Tetragonal Y2TiIr3 from first principles

Y2TiIr3 was built from Y2HfIr3 (P4/mmm; itself a constructed crystal) by replacing Hf by Ti.

We optimised the atoms and lattice with plane-wave r2SCAN in VASP, keeping the symmetry. For comparison we relaxed it with PBEsol (Quantum ESPRESSO), the machine-learned potential PET-MAD-S 1.6 and LAK (VASP).

Computing times, on virtual CPUs of a shared Intel Xeon server
Method | k-points | One run
r2SCAN (VASP) | 11×11×3 | not given
PBEsol (Quantum ESPRESSO) | 11×11×3 | 2 min on 6 CPUs
LAK (VASP) | 11×11×3 | not given
PET-MAD-S 1.6 | n/a | under 1 s on 1 CPU
One run is the wall time to compute the 6-atom cell from scratch, at fixed geometry with those k-points, plus any analysis of its bands, orbitals and charges, which differs between methods.

The density of states is a broadened average over interpolated bands, and can be 20% or more from the value at the Fermi level itself.

data_Y2TiIr3
_symmetry_space_group_name_H-M 'P4/mmm'
_symmetry_Int_Tables_number 123
_cell_length_a 3.185
_cell_length_b 3.185
_cell_length_c 10.747
_cell_angle_alpha 90
_cell_angle_beta 90
_cell_angle_gamma 90
loop_
_atom_site_label
_atom_site_fract_x
_atom_site_fract_y
_atom_site_fract_z
Y1 0 0 0.3269
Ti1 0 0 0
Ir1 0.5 0.5 0.5
Ir2 0.5 0.5 0.1362

Property | Method and value
Formation energy (eV/atom) | r2SCAN gives −0.898, PBEsol gives −0.755, PET-MAD-S 1.6 gives −0.912, LAK gives −0.938
Volume per atom (Å³) | r2SCAN gives 18.17, PBEsol gives 17.69, PET-MAD-S 1.6 gives 18.20, LAK gives 18.76
Bulk modulus (GPa) | r2SCAN gives 163, PBEsol gives 165, PET-MAD-S 1.6 gives 153
Density of states at E_F (states/eV per atom) | r2SCAN gives 0.45, PBEsol gives 0.49, LAK gives 0.45
Shear modulus (GPa) | r2SCAN gives 65, PBEsol gives 63, PET-MAD-S 1.6 gives 58
Debye temperature from elasticity (K) | r2SCAN gives 292, PBEsol gives 288, PET-MAD-S 1.6 gives 277
Highest phonon at Γ (cm⁻¹) | PET-MAD-S 1.6 gives 281

It has no band gap in r2SCAN.

At 0 K, PBEsol in the program VASP finds no imaginary vibration at the zone centre.